Relaxed structures: F-43m ZnS(110) on P-4m2 HgCdTe2(100) [zincblende (110)]

3 cells of ZnS(110) on 2 of HgCdTe2(100), with [1-1-2] along [001]; the film is strained by −0.3% and −0.9% in the plane and +0.6% along its normal. The learned potential PET-MAD placed the film on the substrate, for up to three pairs of terminations. DFT then relaxed up to 6 Å on each side of the interface, with the rest of the substrate held and the rest of the film rigid, and the same atoms of each slab alone.

The interface (10 Cd, 10 Hg, 30 S, 20 Te and 30 Zn atoms), relaxed in r2SCAN+rVV10:
100
Lattice="0 6.5552 0 -9.2178 0 0 0 0 53.76" pbc="T T F"
Te -6.916 4.779 6.642
Te -2.307 4.779 6.642
Hg -4.61 6.106 7.441
Hg -0.001 6.106 7.441
Cd -6.911 3.359 9.082
Cd -2.302 3.359 9.082
Te -9.216 1.704 9.184
Te -4.607 1.704 9.184
Hg -4.609 0 11.465
Hg 0 0 11.465
Te -6.913 4.909 11.465
Te -2.304 4.909 11.465
Te -4.609 1.646 13.769
Te 0 1.646 13.769
Cd -6.913 3.278 13.769
Cd -2.304 3.278 13.769
Hg -4.609 0 16.074
Hg 0 0 16.074
Te -6.913 4.909 16.074
Te -2.304 4.909 16.074
Te -4.609 1.646 18.378
Te 0 1.646 18.378
Cd -6.913 3.278 18.378
Cd -2.304 3.278 18.378
Hg -4.609 0 20.683
Hg 0 0 20.683
Te -6.913 4.909 20.683
Te -2.304 4.909 20.683
Te -4.609 1.646 22.987
Te 0 1.646 22.987
Cd -6.913 3.278 22.987
Cd -2.304 3.278 22.987
Hg -4.719 6.326 24.997
Te -2.322 4.952 25.224
Te -6.951 4.796 25.448
Hg -0.015 0.035 25.46
Te -0.226 2.283 27.128
Cd -6.657 2.523 27.325
Te -4.284 1.11 27.536
Cd -2.87 3.487 27.524
S -4.032 4.329 29.739
S -1.01 6.214 29.668
Zn -0.208 1.786 29.775
Zn -3.265 6.528 29.835
S -7.123 2.084 29.932
Zn -6.194 4.065 30.334
S -0.977 3.071 31.621
Zn -0.344 5.311 31.637
S -4.039 1.019 31.738
Zn -3.263 3.209 31.676
Zn -6.328 1.003 31.796
S -7.196 5.417 31.795
Zn -0.272 2.064 33.598
S -4.063 4.262 33.601
S -0.986 6.407 33.608
Zn -3.291 6.454 33.635
S -7.162 2.09 33.661
Zn -6.383 4.266 33.661
Zn -6.389 0.986 35.534
S -4.073 0.978 35.534
Zn -3.317 3.171 35.534
S -1 3.163 35.534
S -7.146 5.348 35.534
Zn -0.244 5.356 35.534
S -7.146 2.071 37.443
Zn -0.244 2.078 37.443
Zn -6.389 4.263 37.443
S -4.073 4.256 37.443
Zn -3.317 6.448 37.443
S -1 6.441 37.443
Zn -6.389 0.986 39.353
S -4.073 0.978 39.353
Zn -3.317 3.171 39.353
S -1 3.163 39.353
S -7.146 5.348 39.353
Zn -0.244 5.356 39.353
S -7.146 2.071 41.263
Zn -0.244 2.078 41.262
Zn -6.389 4.263 41.262
S -4.073 4.256 41.263
Zn -3.317 6.448 41.262
S -1 6.441 41.263
Zn -6.382 0.976 43.142
Zn -3.31 3.161 43.142
Zn -0.237 5.346 43.142
S -4.061 0.963 43.193
S -0.988 3.147 43.193
S -7.134 5.333 43.193
S -7.146 2.07 45.055
S -4.074 4.255 45.055
S -1.001 6.44 45.055
Zn -0.248 2.083 45.163
Zn -6.394 4.268 45.163
Zn -3.321 6.453 45.163
Zn -6.173 0.669 46.546
Zn -3.101 2.854 46.546
Zn -0.028 5.04 46.546
S -4.02 0.895 47.118
S -0.947 3.08 47.118
S -7.092 5.265 47.118

The strained slab of F-43m ZnS(110) alone (30 S and 30 Zn atoms), relaxed in r2SCAN+rVV10:
60
Lattice="0 6.5552 0 -9.2178 0 0 0 0 30.72" pbc="T T F"
S -7.09 1.988 6.64
S -4.018 4.174 6.64
S -0.945 6.358 6.643
Zn -0.024 1.761 7.212
Zn -6.169 3.946 7.213
Zn -3.098 6.132 7.211
Zn -6.39 0.989 8.597
Zn -3.317 3.175 8.596
Zn -0.244 5.359 8.599
S -4.072 0.976 8.705
S -0.999 3.162 8.706
S -7.143 5.347 8.706
S -7.135 2.052 10.569
Zn -0.236 2.065 10.616
Zn -6.381 4.249 10.616
S -4.061 4.237 10.569
Zn -3.308 6.435 10.616
S -0.989 6.423 10.57
Zn -6.39 0.984 12.496
S -4.074 0.977 12.496
Zn -3.318 3.169 12.496
S -1.001 3.162 12.496
S -7.147 5.347 12.496
Zn -0.245 5.354 12.496
S -7.147 2.069 14.406
Zn -0.245 2.077 14.406
Zn -6.39 4.262 14.406
S -4.074 4.254 14.406
Zn -3.318 6.447 14.406
S -1.001 6.439 14.406
Zn -6.39 0.984 16.315
S -4.074 0.977 16.315
Zn -3.318 3.169 16.315
S -1.001 3.162 16.315
S -7.147 5.347 16.315
Zn -0.245 5.354 16.315
S -7.147 2.069 18.225
Zn -0.245 2.077 18.225
Zn -6.39 4.262 18.225
S -4.074 4.254 18.225
Zn -3.318 6.447 18.225
S -1.001 6.439 18.225
Zn -6.383 0.975 20.104
Zn -3.311 3.16 20.104
Zn -0.238 5.345 20.104
S -4.062 0.961 20.155
S -0.989 3.146 20.155
S -7.135 5.331 20.155
S -7.147 2.068 22.017
S -4.075 4.253 22.017
S -1.002 6.438 22.017
Zn -0.249 2.081 22.125
Zn -6.395 4.266 22.125
Zn -3.322 6.451 22.125
Zn -6.174 0.668 23.508
Zn -3.102 2.853 23.508
Zn -0.029 5.038 23.508
S -4.021 0.893 24.081
S -0.948 3.078 24.081
S -7.093 5.263 24.081

The interface (10 Cd, 10 Hg, 30 S, 20 Te and 30 Zn atoms), relaxed in r2SCAN+rVV10:
100
Lattice="0 6.5552 0 -9.2178 0 0 0 0 56" pbc="T T F"
Te -9.214 1.51 7.426
Te -4.606 1.51 7.426
Cd -6.91 2.846 8.247
Cd -2.301 2.846 8.247
Hg -9.215 0.12 9.85
Hg -4.606 0.12 9.85
Te -6.912 4.975 10.018
Te -2.304 4.975 10.018
Te -4.609 1.646 12.272
Te 0 1.646 12.272
Cd -6.913 3.278 12.272
Cd -2.304 3.278 12.272
Hg -4.609 0 14.576
Hg 0 0 14.576
Te -6.913 4.909 14.576
Te -2.304 4.909 14.576
Te -4.609 1.646 16.881
Te 0 1.646 16.881
Cd -6.913 3.278 16.881
Cd -2.304 3.278 16.881
Hg -4.609 0 19.185
Hg 0 0 19.185
Te -6.913 4.909 19.185
Te -2.304 4.909 19.185
Te -4.609 1.646 21.49
Te 0 1.646 21.49
Cd -6.913 3.278 21.49
Cd -2.304 3.278 21.49
Hg -4.609 0 23.794
Hg 0 0 23.794
Te -6.913 4.909 23.794
Te -2.304 4.909 23.794
Te -9.153 1.738 26.026
Cd -2.32 3.226 26.043
Te -4.654 1.665 26.084
Cd -6.885 3.436 26.289
Hg -4.473 6.064 27.849
Hg -0.125 6.191 27.793
Te -2.234 4.607 28.445
Te -6.94 5.028 28.633
S -7.384 2.021 31.094
S -4.3 4.236 31.218
S -1.238 6.524 31.19
Zn -6.565 4.12 31.378
Zn -0.305 1.934 31.728
Zn -3.394 6.214 31.744
Zn -6.697 1.058 33.075
S -7.41 5.395 33.122
Zn -0.496 5.472 33.12
S -4.375 1.055 33.221
Zn -3.62 3.242 33.16
S -1.292 3.288 33.228
S -7.415 2.125 35.052
Zn -0.51 2.154 35.117
Zn -6.685 4.335 35.072
S -4.361 4.325 35.092
Zn -3.593 6.51 35.122
S -1.272 6.517 35.074
Zn -6.674 1.063 36.993
S -4.358 1.055 36.993
Zn -3.602 3.248 36.993
S -1.285 3.24 36.993
S -7.431 5.425 36.993
Zn -0.529 5.433 36.993
S -7.431 2.148 38.903
Zn -0.529 2.155 38.903
Zn -6.674 4.34 38.903
S -4.358 4.333 38.903
Zn -3.602 6.526 38.903
S -1.285 6.518 38.903
Zn -6.674 1.063 40.812
S -4.358 1.055 40.812
Zn -3.602 3.248 40.812
S -1.285 3.24 40.812
S -7.431 5.425 40.812
Zn -0.529 5.433 40.812
S -7.431 2.148 42.722
Zn -0.529 2.155 42.722
Zn -6.674 4.34 42.722
S -4.358 4.333 42.722
Zn -3.602 6.526 42.722
S -1.285 6.518 42.722
Zn -6.667 1.053 44.601
Zn -3.595 3.238 44.601
Zn -0.522 5.423 44.601
S -4.346 1.04 44.652
S -1.273 3.225 44.652
S -7.418 5.41 44.652
S -7.431 2.147 46.514
S -4.359 4.332 46.514
S -1.286 6.517 46.514
Zn -0.533 2.16 46.622
Zn -6.679 4.345 46.622
Zn -3.606 6.53 46.622
Zn -6.458 0.746 48.005
Zn -3.386 2.932 48.005
Zn -0.313 5.117 48.005
S -4.305 0.972 48.577
S -1.232 3.157 48.577
S -7.377 5.342 48.577
